Relaxed structures: F-43m SiGe(110) on P4/nmm ThOS(001)

3 cells of SiGe(110) on 4 of ThOS(001), with [001] along [110]; the film is strained by +1.4% and −4.4% in the plane and +0.5% along its normal. The learned potential PET-MAD placed the film on the substrate, for up to three pairs of terminations. DFT then relaxed up to 6 Å on each side of the interface, with the rest of the substrate held and the rest of the film rigid, and the same atoms of each slab alone.

The interface (Ge36H6O32S32Si36Th32), relaxed in r2SCAN+rVV10:
174
Lattice="3.9669 3.9669 0 -7.9338 7.9338 0 0 0 64" pbc="T T F"
S -1.99 3.97 6.989
S 1.977 3.97 6.989
S -5.957 7.937 6.989
S -1.99 7.937 6.989
Th -0.001 1.981 8.118
Th -3.968 5.948 8.118
Th -0.001 5.948 8.118
Th -3.968 9.915 8.118
O -1.981 1.984 9.449
O -3.964 3.967 9.448
O 0.002 3.967 9.448
O -5.948 5.951 9.449
O -1.981 5.951 9.449
O -7.931 7.934 9.448
O -3.964 7.934 9.448
O -5.948 9.918 9.449
Th -1.983 3.969 10.789
Th 1.984 3.969 10.789
Th -5.95 7.935 10.789
Th -1.983 7.935 10.789
S 0 1.983 11.876
S -3.967 5.95 11.876
S 0 5.95 11.876
S -3.967 9.917 11.876
S -1.983 3.967 13.752
S 1.983 3.967 13.752
S -5.95 7.934 13.752
S -1.983 7.934 13.752
Th 0 1.983 14.839
Th -3.967 5.95 14.839
Th 0 5.95 14.839
Th -3.967 9.917 14.839
O 0 0 16.19
O -1.983 1.983 16.19
O 1.983 1.983 16.19
O -3.967 3.967 16.19
O 0 3.967 16.19
O -5.95 5.95 16.19
O -1.983 5.95 16.19
O -3.967 7.934 16.19
Th -1.983 3.967 17.541
Th 1.983 3.967 17.541
Th -5.95 7.934 17.541
Th -1.983 7.934 17.541
S 0 1.983 18.629
S -3.967 5.95 18.629
S 0 5.95 18.629
S -3.967 9.917 18.629
S -1.983 3.967 20.505
S 1.983 3.967 20.505
S -5.95 7.934 20.505
S -1.983 7.934 20.505
Th 0 1.983 21.592
Th -3.967 5.95 21.592
Th 0 5.95 21.592
Th -3.967 9.917 21.592
O 0 0 22.943
O -1.983 1.983 22.943
O 1.983 1.983 22.943
O -3.967 3.967 22.943
O 0 3.967 22.943
O -5.95 5.95 22.943
O -1.983 5.95 22.943
O -3.967 7.934 22.943
Th -1.983 3.967 24.294
Th 1.983 3.967 24.294
Th -5.95 7.934 24.294
Th -1.983 7.934 24.294
S 0 1.983 25.382
S -3.967 5.95 25.382
S 0 5.95 25.382
S -3.967 9.917 25.382
S -1.983 3.967 27.258
S 1.983 3.967 27.258
S -5.95 7.934 27.258
S -1.983 7.934 27.258
Th 0.003 1.981 28.292
Th -3.969 5.953 28.292
Th -3.969 9.915 28.322
Th 0.012 5.962 28.405
O -1.886 1.967 29.658
O 0.017 3.909 29.696
O -3.983 4.064 29.658
O -2.041 5.966 29.696
O -3.979 7.934 29.703
O -5.949 9.905 29.703
O -2.012 9.918 29.717
O -3.965 11.872 29.716
Th -5.952 7.932 30.947
Th -1.979 3.97 31.02
Th 1.948 3.983 31.049
Th -1.967 7.898 31.049
S 0.091 6.04 31.8
S -3.974 9.909 32.243
S 0.055 1.765 32.281
S -4.184 6.004 32.28
Si -1.49 4.459 34.042
Ge 0.942 4.265 34.117
Ge -1.683 6.89 34.117
Ge -4.743 9.139 34.307
Si 0.925 1.949 34.354
Si -3.999 6.873 34.354
Ge -2.438 3.51 36.072
Si -3.604 10.278 36.132
Ge 0.023 0.713 36.169
Si 1.697 5.12 36.175
Ge -5.236 5.971 36.169
Si -0.828 7.645 36.175
Si 1.061 1.731 38.09
Ge 0.754 4.085 38.105
Si -1.575 4.373 38.108
Ge -1.863 6.702 38.106
Si -4.217 7.009 38.09
Ge -4.543 9.339 38.117
Ge 0.102 0.762 40.064
Ge -2.543 3.407 40.064
Si 1.73 5.033 40.063
Ge -5.187 6.051 40.064
Si -0.914 7.677 40.063
Si -3.559 10.322 40.063
Si 1.069 1.727 42.028
Ge 0.763 4.068 42.029
Si -1.576 4.371 42.028
Ge -1.881 6.713 42.029
Si -4.22 7.016 42.028
Ge -4.526 9.357 42.029
Ge 0.102 0.762 43.993
Ge -2.543 3.407 43.993
Si 1.73 5.033 43.993
Ge -5.187 6.051 43.993
Si -0.914 7.677 43.993
Si -3.559 10.322 43.993
Si 1.069 1.727 45.958
Ge 0.763 4.068 45.958
Si -1.576 4.371 45.958
Ge -1.881 6.713 45.958
Si -4.22 7.016 45.958
Ge -4.526 9.357 45.958
Ge 0.102 0.762 47.923
Ge -2.543 3.407 47.923
Si 1.73 5.033 47.923
Ge -5.187 6.051 47.923
Si -0.914 7.677 47.923
Si -3.559 10.322 47.923
Si 1.069 1.727 49.888
Ge 0.763 4.068 49.888
Si -1.576 4.371 49.888
Ge -1.881 6.713 49.888
Si -4.22 7.016 49.888
Ge -4.526 9.357 49.888
Ge 0.107 0.759 51.85
Ge -2.537 3.404 51.85
Si 1.733 5.031 51.851
Ge -5.182 6.049 51.85
Si -0.911 7.675 51.851
Si -3.556 10.32 51.851
Si 1.077 1.725 53.813
Ge 0.772 4.064 53.813
Si -1.567 4.37 53.813
Ge -1.873 6.708 53.813
Si -4.212 7.014 53.813
Ge -4.517 9.353 53.813
Ge 0.097 0.744 55.741
Ge -2.548 3.389 55.741
Ge -5.193 6.033 55.741
Si 1.745 5.036 55.757
Si -0.9 7.681 55.757
Si -3.544 10.325 55.757
H 0.723 1.377 56.995
H -1.921 4.021 56.995
H 1.125 4.421 56.968
H -4.566 6.666 56.995
H -1.52 7.066 56.968
H -4.164 9.71 56.968

The strained slab of F-43m SiGe(110) alone (Ge36H6Si36), relaxed in r2SCAN+rVV10:
78
Lattice="3.9669 3.9669 0 -7.9338 7.9338 0 0 0 38.4" pbc="T T F"
Ge 0.932 4.245 7.644
Ge -1.713 6.89 7.643
Ge -4.358 9.535 7.643
Si 1.404 2.073 8.457
Si -1.241 4.718 8.457
Si -3.885 7.363 8.457
Si 1.708 5.017 9.844
Si -0.937 7.661 9.844
Si -3.582 10.305 9.844
Ge 0.093 0.757 9.921
Ge -2.552 3.401 9.921
Ge -5.197 6.046 9.921
Si 1.076 1.74 11.892
Ge 0.78 4.088 11.864
Si -1.568 4.385 11.892
Ge -1.865 6.733 11.864
Si -4.213 7.029 11.892
Ge -4.509 9.377 11.864
Si 1.733 5.041 13.85
Si -0.912 7.686 13.85
Si -3.556 10.33 13.85
Ge 0.105 0.771 13.85
Ge -2.54 3.415 13.85
Ge -5.185 6.06 13.85
Si 1.072 1.735 15.815
Ge 0.766 4.076 15.815
Si -1.573 4.38 15.815
Ge -1.879 6.721 15.815
Si -4.218 7.024 15.815
Ge -4.523 9.366 15.815
Ge 0.105 0.771 17.78
Ge -2.54 3.415 17.78
Si 1.733 5.041 17.78
Ge -5.185 6.06 17.78
Si -0.912 7.686 17.78
Si -3.556 10.33 17.78
Si 1.072 1.735 19.745
Ge 0.766 4.076 19.745
Si -1.573 4.38 19.745
Ge -1.879 6.721 19.745
Si -4.218 7.024 19.745
Ge -4.523 9.366 19.745
Ge 0.105 0.771 21.71
Ge -2.54 3.415 21.71
Si 1.733 5.041 21.71
Ge -5.185 6.06 21.71
Si -0.912 7.686 21.71
Si -3.556 10.33 21.71
Si 1.072 1.735 23.674
Ge 0.766 4.076 23.675
Si -1.573 4.38 23.674
Ge -1.879 6.721 23.675
Si -4.218 7.024 23.674
Ge -4.523 9.366 23.675
Ge 0.11 0.768 25.637
Ge -2.535 3.412 25.637
Si 1.736 5.039 25.637
Ge -5.179 6.057 25.637
Si -0.909 7.683 25.637
Si -3.553 10.328 25.637
Si 1.08 1.733 27.599
Ge 0.774 4.072 27.599
Si -1.565 4.378 27.599
Ge -1.87 6.717 27.599
Si -4.209 7.022 27.599
Ge -4.515 9.361 27.599
Ge 0.099 0.752 29.528
Ge -2.545 3.397 29.528
Si 1.747 5.045 29.543
Ge -5.19 6.042 29.528
Si -0.897 7.689 29.543
Si -3.542 10.334 29.543
H 0.726 1.385 30.781
H -1.919 4.029 30.781
H 1.128 4.429 30.754
H -4.563 6.674 30.781
H -1.517 7.074 30.754
H -4.162 9.719 30.754
